Relaxed structures from a DFT study of OH adsorbed on Al-terminated θ-CuAl2(001)

They can include metastable forms and reference structures, such as a clean host or a free molecule. Learned potentials proposed many of the starting structures, and made any amorphous part.

A slab (Al64Cu24HO), relaxed in rev-vdW-DF2 with the first 48 atoms held:
90
Lattice="12.0884 0 0 0 12.0884 0 0 0 22.5" pbc="T T F"
Al 3.979 0.957 6
Al 10.023 0.957 6
Al 0.957 2.065 6
Al 7.001 2.065 6
Al 5.088 3.979 6
Al 11.132 3.979 6
Al 2.065 5.088 6
Al 8.11 5.088 6
Al 3.979 7.001 6
Al 10.023 7.001 6
Al 0.957 8.11 6
Al 7.001 8.11 6
Al 5.088 10.023 6
Al 11.132 10.023 6
Al 2.065 11.132 6
Al 8.11 11.132 6
Cu 0 0 7.218
Cu 6.044 0 7.218
Cu 3.022 3.022 7.218
Cu 9.066 3.022 7.218
Cu 0 6.044 7.218
Cu 6.044 6.044 7.218
Cu 3.022 9.066 7.218
Cu 9.066 9.066 7.218
Al 2.065 0.957 8.435
Al 8.11 0.957 8.435
Al 5.088 2.065 8.435
Al 11.132 2.065 8.435
Al 0.957 3.979 8.435
Al 7.001 3.979 8.435
Al 3.979 5.088 8.435
Al 10.023 5.088 8.435
Al 2.065 7.001 8.435
Al 8.11 7.001 8.435
Al 5.088 8.11 8.435
Al 11.132 8.11 8.435
Al 0.957 10.023 8.435
Al 7.001 10.023 8.435
Al 3.979 11.132 8.435
Al 10.023 11.132 8.435
Cu 0 0 9.653
Cu 6.044 0 9.653
Cu 3.022 3.022 9.653
Cu 9.066 3.022 9.653
Cu 0 6.044 9.653
Cu 6.044 6.044 9.653
Cu 3.022 9.066 9.653
Cu 9.066 9.066 9.653
Al 9.992 0.924 10.75
Al 3.982 0.937 10.811
Al 0.944 2.077 10.848
Al 6.989 2.086 10.817
Al 5.091 3.965 10.824
Al 2.098 5.119 10.751
Al 8.107 5.11 10.813
Al 3.976 6.998 10.824
Al 10.001 7.003 10.813
Al 0.937 8.12 10.818
Al 6.989 8.122 10.809
Al 5.1 10.011 10.804
Al 11.146 10.018 10.823
Al 2.085 11.128 10.811
Al 8.112 11.134 10.824
Al 11.148 3.961 10.85
Cu 0.03 0.011 12.14
Cu 6.068 0.004 12.118
Cu 3.01 2.993 12.141
Cu 9.068 3.056 12.129
Cu 6.02 6.046 12.123
Cu 12.056 6.041 12.129
Cu 3.018 9.042 12.118
Cu 9.064 9.09 12.123
Al 2.231 0.791 13.033
Al 8.149 0.952 13.101
Al 11.038 1.994 13.067
Al 5.133 2.089 13.103
Al 6.96 3.967 13.108
Al 1.021 4.065 13.063
Al 3.929 5.103 13.104
Al 9.888 5.223 13.054
Al 2.071 6.961 13.103
Al 8.049 7.061 13.15
Al 5.113 8.14 13.102
Al 11.144 8.15 13.108
Al 0.934 9.976 13.103
Al 6.969 9.996 13.101
Al 10.007 11.182 13.102
Al 4.069 11.041 13.166
O 12.063 3.042 14.283
H 0.481 2.537 14.95

A slab (Al64Cu24HO), relaxed in rev-vdW-DF2 with the first 48 atoms held:
90
Lattice="12.0884 0 0 0 12.0884 0 0 0 22.5" pbc="T T F"
Al 3.979 0.957 6
Al 10.023 0.957 6
Al 0.957 2.065 6
Al 7.001 2.065 6
Al 5.088 3.979 6
Al 11.132 3.979 6
Al 2.065 5.088 6
Al 8.11 5.088 6
Al 3.979 7.001 6
Al 10.023 7.001 6
Al 0.957 8.11 6
Al 7.001 8.11 6
Al 5.088 10.023 6
Al 11.132 10.023 6
Al 2.065 11.132 6
Al 8.11 11.132 6
Cu 0 0 7.218
Cu 6.044 0 7.218
Cu 3.022 3.022 7.218
Cu 9.066 3.022 7.218
Cu 0 6.044 7.218
Cu 6.044 6.044 7.218
Cu 3.022 9.066 7.218
Cu 9.066 9.066 7.218
Al 2.065 0.957 8.435
Al 8.11 0.957 8.435
Al 5.088 2.065 8.435
Al 11.132 2.065 8.435
Al 0.957 3.979 8.435
Al 7.001 3.979 8.435
Al 3.979 5.088 8.435
Al 10.023 5.088 8.435
Al 2.065 7.001 8.435
Al 8.11 7.001 8.435
Al 5.088 8.11 8.435
Al 11.132 8.11 8.435
Al 0.957 10.023 8.435
Al 7.001 10.023 8.435
Al 3.979 11.132 8.435
Al 10.023 11.132 8.435
Cu 0 0 9.653
Cu 6.044 0 9.653
Cu 3.022 3.022 9.653
Cu 9.066 3.022 9.653
Cu 0 6.044 9.653
Cu 6.044 6.044 9.653
Cu 3.022 9.066 9.653
Cu 9.066 9.066 9.653
Al 10.012 0.935 10.813
Al 3.986 0.957 10.818
Al 0.96 2.102 10.804
Al 6.995 2.062 10.838
Al 5.095 3.973 10.844
Al 11.137 3.961 10.791
Al 2.074 5.111 10.785
Al 8.107 5.092 10.818
Al 3.953 7.003 10.808
Al 10.014 6.99 10.838
Al 7 8.104 10.83
Al 5.099 9.998 10.821
Al 11.155 10.013 10.789
Al 8.139 11.111 10.826
Al 2.094 11.156 10.781
Al 0.949 8.099 10.908
Cu 12.048 6.022 12.049
Cu 0.002 0.091 12.085
Cu 3.039 3.049 12.128
Cu 9.053 2.982 12.131
Cu 5.993 6.039 12.146
Cu 6.076 12.062 12.141
Cu 2.97 9.031 12.172
Cu 9.121 9.009 12.165
Al 8.276 0.774 13.07
Al 2.123 0.945 13.082
Al 5.129 2.078 13.116
Al 11.198 2.173 13.083
Al 6.969 3.947 13.118
Al 0.974 4.029 13.123
Al 9.987 5.077 13.093
Al 3.776 5.274 13.067
Al 8.121 6.926 13.117
Al 5.087 8.142 13.119
Al 6.996 9.948 13.108
Al 0.917 10.165 13.056
Al 3.95 11.147 13.096
Al 10.193 10.997 13.22
Al 11.259 8.094 13.259
Al 1.815 7.027 13.398
O 0.425 7.484 14.652
H 0.611 8.12 15.371
